Relaxed structures from a DFT study of HfCp(NMe2)3 adsorbed on Si(111), with one H on each top Si atom

They can include metastable forms and reference structures, such as a clean host or a free molecule. Learned potentials proposed many of the starting structures, and made any amorphous part.

A slab (C11H41HfN3Si54), relaxed in r2SCAN+rVV10 with the first 27 atoms held:
110
Lattice="11.531 0 0 -5.7655 9.9862 0 0 0 34" pbc="T T F"
H 1.922 1.11 5
H 5.766 1.11 5
H 9.609 1.11 5
H 0 4.438 5
H 3.844 4.438 5
H 7.687 4.438 5
H -1.922 7.767 5
H 1.922 7.767 5
H 5.766 7.767 5
Si 1.922 1.11 6.496
Si 5.766 1.11 6.496
Si 9.609 1.11 6.496
Si 0 4.438 6.496
Si 3.844 4.438 6.496
Si 7.687 4.438 6.496
Si -1.922 7.767 6.496
Si 1.922 7.767 6.496
Si 5.766 7.767 6.496
Si 0 0 7.28
Si 3.844 0 7.28
Si 7.687 0 7.28
Si -1.922 3.329 7.28
Si 1.922 3.329 7.28
Si 5.766 3.329 7.28
Si -3.844 6.657 7.28
Si 0 6.657 7.28
Si 3.844 6.657 7.28
Si 3.844 0.004 9.625
Si 11.529 -0.001 9.629
Si -1.921 3.331 9.626
Si 1.922 3.332 9.63
Si 5.766 3.333 9.632
Si 0.003 6.66 9.627
Si 3.847 6.655 9.635
Si 7.683 6.655 9.63
Si 1.924 9.985 9.629
Si 0 2.219 10.409
Si 3.844 2.221 10.415
Si 7.69 2.219 10.408
Si 1.923 5.55 10.423
Si 5.766 5.547 10.441
Si -1.92 5.552 10.405
Si -3.841 8.877 10.403
Si -0.001 8.88 10.41
Si 3.844 8.874 10.424
Si -3.839 8.878 12.748
Si -0.003 2.219 12.758
Si 3.844 2.225 12.766
Si 7.694 2.22 12.755
Si 1.922 5.55 12.777
Si 5.764 5.543 12.806
Si -1.919 5.555 12.752
Si -0.004 8.886 12.758
Si 3.845 8.874 12.78
Si 1.92 1.108 13.511
Si 5.771 1.119 13.52
Si 9.611 1.11 13.53
Si -0.006 4.438 13.518
Si 7.707 4.432 13.526
Si -1.921 7.771 13.523
Si 1.91 7.774 13.53
Si 5.78 7.777 13.535
Si 3.832 4.431 13.559
H 1.904 1.096 15.005
H 5.79 1.126 15.014
H 9.611 1.123 15.026
H -0.035 4.428 15.012
H 7.769 4.405 15.019
H -1.926 7.769 15.019
H 1.868 7.795 15.024
H 5.828 7.828 15.027
H 3.782 4.381 15.055
H 5.804 5.271 15.951
H 3.834 6.712 15.967
H 4.123 0.488 16.511
H 1.157 2.639 16.709
H 1.286 5.303 16.799
C 5.726 5.168 17.045
C 3.876 6.638 17.067
H 2.592 0.957 17.255
H 6.11 4.178 17.303
H 6.237 1.474 17.364
H 4.543 7.446 17.406
C 3.649 0.793 17.457
N 4.359 5.349 17.492
H 6.402 5.918 17.486
H 2.879 6.844 17.455
C 1.228 3.235 17.607
C 1.289 4.644 17.654
N 4.275 1.973 18.015
H -2.029 9.92 18.143
C 5.675 1.68 18.288
Hf 3.532 3.815 18.566
H 6.159 2.509 18.806
H 5.772 0.789 18.928
C 1.285 2.749 18.937
C 1.388 5.035 19.01
H 1.272 1.711 19.236
H 1.47 6.047 19.379
C 1.38 3.862 19.805
H 5.228 6.051 19.993
N 4.586 4.082 20.293
C 5.203 5.296 20.78
H 4.112 2.136 20.935
H 1.447 3.825 20.882
H 6.236 5.112 21.113
C 4.569 3.055 21.314
H 5.587 2.804 21.647
H 4.661 5.717 21.642
H 4.005 3.368 22.208

A slab (C11H41HfN3Si54), relaxed in r2SCAN+rVV10 with the first 27 atoms held:
110
Lattice="11.531 0 0 -5.7655 9.9862 0 0 0 34" pbc="T T F"
H 1.922 1.11 5
H 5.766 1.11 5
H 9.609 1.11 5
H 0 4.438 5
H 3.844 4.438 5
H 7.687 4.438 5
H -1.922 7.767 5
H 1.922 7.767 5
H 5.766 7.767 5
Si 1.922 1.11 6.496
Si 5.766 1.11 6.496
Si 9.609 1.11 6.496
Si 0 4.438 6.496
Si 3.844 4.438 6.496
Si 7.687 4.438 6.496
Si -1.922 7.767 6.496
Si 1.922 7.767 6.496
Si 5.766 7.767 6.496
Si 0 0 7.28
Si 3.844 0 7.28
Si 7.687 0 7.28
Si -1.922 3.329 7.28
Si 1.922 3.329 7.28
Si 5.766 3.329 7.28
Si -3.844 6.657 7.28
Si 0 6.657 7.28
Si 3.844 6.657 7.28
Si -0.001 0.001 9.63
Si 3.843 -0.001 9.622
Si 7.689 -0.001 9.627
Si -1.919 3.328 9.629
Si 1.923 3.331 9.631
Si 5.768 3.332 9.631
Si 0.006 6.652 9.629
Si 3.848 6.655 9.634
Si 7.686 6.653 9.63
Si 0.003 2.22 10.421
Si 3.847 2.217 10.406
Si 7.69 2.218 10.412
Si -1.919 5.548 10.414
Si 1.929 5.548 10.431
Si 5.767 5.547 10.437
Si -3.842 8.874 10.403
Si -0.001 8.874 10.4
Si 3.844 8.876 10.418
Si -3.842 8.873 12.748
Si -0.004 8.873 12.743
Si 0.004 2.222 12.776
Si 3.849 2.216 12.752
Si 7.692 2.216 12.762
Si -1.916 5.547 12.764
Si 1.935 5.548 12.79
Si 5.766 5.545 12.8
Si 3.842 8.879 12.771
Si 1.931 1.102 13.51
Si 5.769 1.101 13.509
Si 9.613 1.11 13.534
Si 0.006 4.443 13.535
Si 7.7 4.431 13.532
Si -1.921 7.768 13.52
Si 1.912 7.778 13.527
Si 5.77 7.779 13.531
Si 3.849 4.416 13.556
H 1.944 1.081 15.004
H 5.769 1.078 15.003
H 9.605 1.111 15.031
H 7.732 4.409 15.027
H -0.004 4.454 15.03
H -1.919 7.78 15.017
H 1.864 7.827 15.019
H 5.793 7.839 15.024
H 3.847 4.33 15.052
H 3.596 6.476 15.901
H 5.863 5.609 16.101
H 3.705 1.227 16.642
H 0.314 2.641 16.555
H 5.923 2.708 16.794
C 3.461 6.362 16.989
C 5.698 5.617 17.191
H 2.405 6.137 17.16
H 1.51 1.544 17.253
H 3.678 7.343 17.44
C 0.83 2.361 17.487
H 0.077 4.92 17.487
N 4.322 5.326 17.518
H 5.987 6.619 17.544
C 4.18 1.557 17.554
C 5.357 2.333 17.634
H 6.38 4.895 17.64
N 1.531 3.485 18.068
H 0.057 1.976 18.171
C 0.57 4.531 18.39
Hf 3.495 3.795 18.597
C 3.736 1.3 18.875
H 1.053 5.366 18.902
C 5.64 2.563 18.999
H -0.223 4.149 19.051
H 2.854 0.741 19.152
H 6.466 3.138 19.393
C 4.64 1.919 19.769
H 4.424 6.467 20.004
N 3.221 4.791 20.356
H 4.576 1.911 20.847
C 3.854 6.008 20.813
H 1.942 3.271 21.042
H 3.107 6.738 21.163
C 2.434 4.179 21.405
H 4.54 5.826 21.655
H 1.645 4.858 21.763
H 3.046 3.905 22.279

A slab (C11H41HfN3Si54), relaxed in r2SCAN+rVV10 with the first 27 atoms held:
110
Lattice="11.531 0 0 -5.7655 9.9862 0 0 0 34" pbc="T T F"
H 1.922 1.11 5
H 5.766 1.11 5
H 9.609 1.11 5
H 0 4.438 5
H 3.844 4.438 5
H 7.687 4.438 5
H -1.922 7.767 5
H 1.922 7.767 5
H 5.766 7.767 5
Si 1.922 1.11 6.496
Si 5.766 1.11 6.496
Si 9.609 1.11 6.496
Si 0 4.438 6.496
Si 3.844 4.438 6.496
Si 7.687 4.438 6.496
Si -1.922 7.767 6.496
Si 1.922 7.767 6.496
Si 5.766 7.767 6.496
Si 0 0 7.28
Si 3.844 0 7.28
Si 7.687 0 7.28
Si -1.922 3.329 7.28
Si 1.922 3.329 7.28
Si 5.766 3.329 7.28
Si -3.844 6.657 7.28
Si 0 6.657 7.28
Si 3.844 6.657 7.28
Si 3.845 0.001 9.626
Si -1.921 3.33 9.625
Si 1.922 3.33 9.629
Si 5.766 3.331 9.631
Si 0.003 6.659 9.628
Si 3.847 6.654 9.634
Si 7.683 6.654 9.63
Si 1.924 9.984 9.629
Si 5.764 9.984 9.629
Si 0 2.218 10.409
Si 3.845 2.219 10.414
Si 7.69 2.218 10.408
Si 1.923 5.548 10.421
Si 5.766 5.545 10.441
Si -1.919 5.551 10.405
Si -3.841 8.874 10.406
Si 0 8.878 10.414
Si 3.845 8.873 10.424
Si -0.002 2.217 12.757
Si 3.844 2.221 12.764
Si 7.695 2.217 12.755
Si 1.923 5.547 12.775
Si 5.764 5.539 12.806
Si -1.918 5.552 12.751
Si -3.84 8.873 12.752
Si -0.001 8.883 12.765
Si 3.846 8.871 12.779
Si 1.921 1.105 13.508
Si 5.771 1.118 13.521
Si 9.612 1.108 13.529
Si -0.004 4.435 13.518
Si 7.709 4.431 13.526
Si -1.92 7.768 13.525
Si 1.914 7.769 13.533
Si 5.777 7.771 13.538
Si 3.832 4.427 13.556
H 1.908 1.094 15.001
H 5.788 1.133 15.015
H 9.612 1.12 15.026
H -0.031 4.427 15.013
H 7.774 4.405 15.018
H -1.927 7.762 15.022
H 1.886 7.782 15.028
H 5.815 7.815 15.031
H 3.777 4.374 15.053
H 5.795 5.201 15.977
H 3.844 6.64 16.084
H 4.152 0.344 16.461
H 1.178 2.515 16.681
H 1.299 5.176 16.859
C 5.733 5.035 17.064
H 2.616 0.802 17.202
C 3.892 6.514 17.178
H 6.258 1.325 17.331
H 6.109 4.028 17.258
C 3.673 0.638 17.408
N 4.373 5.202 17.539
H 6.421 5.753 17.538
C 1.244 3.082 17.598
H 2.899 6.705 17.584
H 4.566 7.301 17.552
C 1.3 4.489 17.692
N 4.294 1.813 17.98
H -2.008 9.759 18.084
C 5.694 1.522 18.256
Hf 3.545 3.64 18.573
H 6.175 2.35 18.78
H 5.792 0.626 18.889
C 1.3 2.553 18.912
C 1.397 4.835 19.059
H 1.289 1.506 19.177
H 1.475 5.835 19.462
C 1.391 3.637 19.816
H 5.277 5.816 20.065
N 4.586 3.858 20.314
C 5.229 5.044 20.834
H 4.057 1.91 20.904
H 1.456 3.565 20.891
H 6.255 4.827 21.168
C 4.533 2.808 21.31
H 5.541 2.521 21.645
H 4.692 5.458 21.702
H 3.969 3.113 22.206

A slab (C11H41HfN3Si54), relaxed in r2SCAN+rVV10 with the first 27 atoms held:
110
Lattice="11.531 0 0 -5.7655 9.9862 0 0 0 34" pbc="T T F"
H 1.922 1.11 5
H 5.766 1.11 5
H 9.609 1.11 5
H 0 4.438 5
H 3.844 4.438 5
H 7.687 4.438 5
H -1.922 7.767 5
H 1.922 7.767 5
H 5.766 7.767 5
Si 1.922 1.11 6.496
Si 5.766 1.11 6.496
Si 9.609 1.11 6.496
Si 0 4.438 6.496
Si 3.844 4.438 6.496
Si 7.687 4.438 6.496
Si -1.922 7.767 6.496
Si 1.922 7.767 6.496
Si 5.766 7.767 6.496
Si 0 0 7.28
Si 3.844 0 7.28
Si 7.687 0 7.28
Si -1.922 3.329 7.28
Si 1.922 3.329 7.28
Si 5.766 3.329 7.28
Si -3.844 6.657 7.28
Si 0 6.657 7.28
Si 3.844 6.657 7.28
Si 0 0.002 9.634
Si 7.691 0 9.632
Si -1.917 3.327 9.632
Si 1.922 3.327 9.629
Si 5.769 3.328 9.624
Si -3.843 6.659 9.627
Si 0.002 6.658 9.627
Si 3.843 6.663 9.629
Si -1.922 9.985 9.629
Si 0.004 2.219 10.433
Si 3.848 2.22 10.406
Si 7.689 2.22 10.418
Si -1.92 5.549 10.409
Si 1.925 5.546 10.409
Si 5.764 5.547 10.402
Si -3.844 8.876 10.42
Si 0.002 8.877 10.412
Si 3.847 8.88 10.432
Si 5.763 5.546 12.745
Si 0.009 2.219 12.793
Si 3.851 2.22 12.753
Si 7.691 2.224 12.77
Si 1.927 5.546 12.757
Si -1.921 5.551 12.757
Si -3.843 8.873 12.774
Si 0.002 8.875 12.762
Si 3.849 8.881 12.793
Si 1.944 1.106 13.532
Si 5.768 1.108 13.523
Si 0.002 4.449 13.526
Si 3.848 4.436 13.522
Si 7.684 4.45 13.516
Si -1.917 7.766 13.529
Si 1.92 7.761 13.523
Si 5.77 7.752 13.533
Si 9.609 1.119 13.551
H 2.011 1.103 15.023
H 5.75 1.097 15.02
H 9.579 1.157 15.048
H 3.853 4.437 15.018
H 0.001 4.484 15.022
H 7.672 4.481 15.009
H 1.896 7.735 15.016
H 5.784 7.689 15.025
H -1.911 7.76 15.026
H 5.648 9.982 15.878
H 7.597 2.186 16.218
H 0.33 2.453 16.271
H 2.36 9.691 16.694
H -2.021 3.935 16.892
C 5.587 9.871 16.974
C 7.742 2.616 17.198
H 4.899 9.051 17.188
C 0.317 2.181 17.339
H 2.558 8.034 17.258
H -4.937 9.569 17.309
C 2.129 9.012 17.523
N -0.609 1.104 17.613
H 1.347 1.902 17.609
C 8.752 3.545 17.554
H 1.034 8.89 17.558
H 0.062 3.079 17.908
C 6.955 2.36 18.343
H 6.113 1.685 18.396
Hf 9.249 1.381 18.776
N 2.672 9.505 18.77
C 8.597 3.85 18.922
C 7.491 3.111 19.413
H -2.308 4.514 19.5
H 2.825 7.614 19.695
C 2.389 8.609 19.868
H 1.305 8.466 20.007
H 5.374 9.839 20.108
H 7.118 3.117 20.426
N 9.99 1.537 20.669
H 2.798 9.005 20.798
C 11.023 0.548 20.944
H 0.47 1.021 21.122
H 9.079 3.18 21.607
C 9.834 2.42 21.8
H 5.01 9.94 21.836
H -0.754 2.933 22.043
H 9.532 1.867 22.702
